Relaxed crystal structures

CuCd2(PO4)2 (P-1), relaxed in PBE:
{"group": "P-1", "cell": {"a": 4.889, "b": 5.709, "c": 6.87, "alpha": 74.16, "beta": 87.31, "gamma": 69.65}, "sites": [["Cu", "1a", 0, 0, 0], ["Cd", "2i", 0.2969, 0.2821, 0.3054], ["P", "2i", 0.3698, 0.3167, 0.7853], ["O", "2i", 0.1938, 0.6014, 0.6755], ["O", "2i", 0.2303, 0.2194, 0.9882], ["O", "2i", 0.3182, 0.689, 0.1591], ["O", "2i", 0.3881, 0.1348, 0.6489]]}

K3Fe2O3(PO4) (Cm), relaxed in PBE:
{"group": "Cm", "cell": {"a": 10.097, "b": 5.947, "c": 8.368, "beta": 116.83}, "sites": [["K", "2a", 0.081, 0, 0.213], ["K", "2a", 0.7887, 0, 0.3072], ["K", "2a", 0.8608, 0, 0.739], ["Fe", "2a", 0.3293, 0, 0.0213], ["Fe", "2a", 0.6019, 0, -0.1322], ["P", "2a", 0.5159, 0, 0.4483], ["O", "2a", 0.5035, 0, 0.0058], ["O", "4b", 0.2265, 0.2584, -0.0657], ["O", "2a", 0.3587, 0, 0.2753], ["O", "2a", 0.4748, 0, 0.6104], ["O", "4b", 0.6032, 0.2124, 0.4507]]}

K3Fe2O3(PO4) (P1), relaxed in PBE:
{"group": "P1", "cell": {"a": 5.915, "b": 5.852, "c": 8.119, "alpha": 90.5, "beta": 109.03, "gamma": 119.8}, "sites": [["K", "1a", 0.162, 0.09, 0.213], ["K", "1a", 0.7083, 0.8808, 0.4407], ["K", "1a", 0.5836, 1.3263, 0.7367], ["Fe", "1a", 0.7454, 0.3729, 0.1473], ["Fe", "1a", 0.3172, 0.656, 0.9856], ["P", "1a", 0.1245, 0.5903, 0.5384], ["O", "1a", 0.0453, 0.5474, 0.0802], ["O", "1a", 0.4811, 0.4558, 1.0335], ["O", "1a", 0.593, 1.0086, 1.0933], ["O", "1a", 0.8067, 0.4609, 0.4016], ["O", "1a", 1.1069, 0.5949, 0.7284], ["O", "1a", 0.3013, 0.8782, 0.5144], ["O", "1a", 0.2297, 0.4082, 0.5047]]}

Rb3Fe2O3(PO4) (Cm), relaxed in PBE:
{"group": "Cm", "cell": {"a": 10.446, "b": 6.001, "c": 8.146, "beta": 111.43}, "sites": [["Rb", "2a", 0.081, 0, 0.213], ["Rb", "2a", 0.8626, 0, 0.4603], ["Rb", "2a", 0.2989, 0, 0.7595], ["Fe", "2a", 0.3858, 0, 0.1727], ["Fe", "2a", 0.6711, 0, 1.0093], ["P", "2a", 0.57, 0, 0.5583], ["O", "2a", 0.5354, 0, 0.1047], ["O", "4b", 0.2817, 0.2523, 0.0864], ["O", "2a", 0.4125, 0, 0.4286], ["O", "2a", 0.5675, 0, 0.7519], ["O", "4b", 0.6373, 0.2137, 0.525]]}

La4Mn2P2O5 (R-3m), relaxed in PBE:
{"group": "R-3m", "cell": {"a": 3.983, "c": 49.994}, "sites": [["La", "6c", 0, 0, 0.3031], ["La", "6c", 0, 0, 0.4258], ["Mn", "6c", 0, 0, 0.1819], ["P", "6c", 0, 0, 0.1359], ["O", "3a", 0, 0, 0], ["O", "6c", 0, 0, 0.3765], ["O", "6c", 0, 0, 0.2542]]}

K3Co2O3(PO4) (P1), relaxed in PBE:
{"group": "P1", "cell": {"a": 5.892, "b": 5.868, "c": 8.016, "alpha": 89.8, "beta": 109.76, "gamma": 120.21}, "sites": [["K", "1a", 0.162, 0.09, 0.213], ["K", "1a", 0.7, 0.8801, 0.4447], ["K", "1a", 0.5624, 0.3236, 0.7344], ["Co", "1a", 0.745, 0.3727, 0.1408], ["Co", "1a", 0.3168, 0.6602, 0.9856], ["P", "1a", 0.1027, 0.5805, 0.5343], ["O", "1a", 0.0342, 0.5692, 0.0752], ["O", "1a", 0.4671, 0.4594, 0.0275], ["O", "1a", 0.5789, 0.0152, 0.0871], ["O", "1a", 0.7851, 0.4664, 0.391], ["O", "1a", 0.0751, 0.5673, 0.7238], ["O", "1a", 0.2937, 0.8724, 0.5203], ["O", "1a", 0.1997, 0.3952, 0.4938]]}

Na3Fe2O3(PO4) (P1), relaxed in PBE:
{"group": "P1", "cell": {"a": 5.686, "b": 5.443, "c": 7.914, "alpha": 92.33, "beta": 110.27, "gamma": 118.9}, "sites": [["Na", "1a", 0.17, 0.09, 0.225], ["Na", "1a", 0.8564, 0.9762, 0.481], ["Na", "1a", 0.706, 0.4173, 0.7286], ["Fe", "1a", 0.7799, 0.4021, 0.1643], ["Fe", "1a", 0.356, 0.6793, 1.0195], ["P", "1a", 0.2735, 0.6697, 0.5767], ["O", "1a", 0.027, 0.6084, 0.0555], ["O", "1a", 0.4381, 0.4004, 0.0751], ["O", "1a", 0.6937, 0.0307, 0.1643], ["O", "1a", 0.9928, 0.6497, 0.4211], ["O", "1a", 0.2029, 0.6546, 0.7529], ["O", "1a", 0.5537, 0.958, 0.6074], ["O", "1a", 0.2928, 0.4066, 0.521]]}
